Relaxed structures from a DFT study of gaseous TiCp2; name: bis(cyclopentadienyl)titanium

They can include metastable forms and fragments. An ion may have rearranged or come apart. Learned potentials proposed many of the starting structures.

The neutral form of TiCp2 (10 C, 10 H and 1 Ti atoms, triplet), relaxed in ωB97X-D3(BJ):
21
pbc="F F F"
Ti 0 0 0
C 0.889 -1.487 -1.635
C 1.752 -1.473 -0.506
C 2.293 -0.161 -0.384
C 1.758 0.63 -1.44
C 0.894 -0.191 -2.209
H 0.32 -2.344 -1.997
H 1.977 -2.324 0.137
H 3.014 0.17 0.364
H 1.983 1.68 -1.634
H 0.323 0.123 -3.084
C -0.886 1.483 1.639
C -1.747 1.476 0.509
C -2.293 0.166 0.382
C -1.763 -0.63 1.436
C -0.897 0.186 2.209
H -0.314 2.337 2.004
H -1.969 2.33 -0.132
H -3.014 -0.159 -0.368
H -1.992 -1.679 1.626
H -0.329 -0.132 3.084

The cation of TiCp2 (10 C, 10 H and 1 Ti atoms, charge +1, doublet), relaxed in ωB97X-D3(BJ):
21
pbc="F F F"
Ti 0.332 -0.008 0.422
C 0.565 -1.186 -1.577
C 1.624 -1.547 -0.713
C 2.389 -0.376 -0.44
C 1.81 0.708 -1.167
C 0.681 0.207 -1.859
H -0.204 -1.856 -1.961
H 1.809 -2.545 -0.309
H 3.285 -0.326 0.183
H 2.172 1.737 -1.186
H 0.015 0.785 -2.501
C -1.052 1.541 1.425
C -1.652 1.196 0.192
C -1.972 -0.193 0.227
C -1.569 -0.708 1.483
C -0.981 0.361 2.224
H -0.691 2.531 1.708
H -1.839 1.875 -0.64
H -2.45 -0.757 -0.573
H -1.687 -1.739 1.823
H -0.586 0.298 3.24
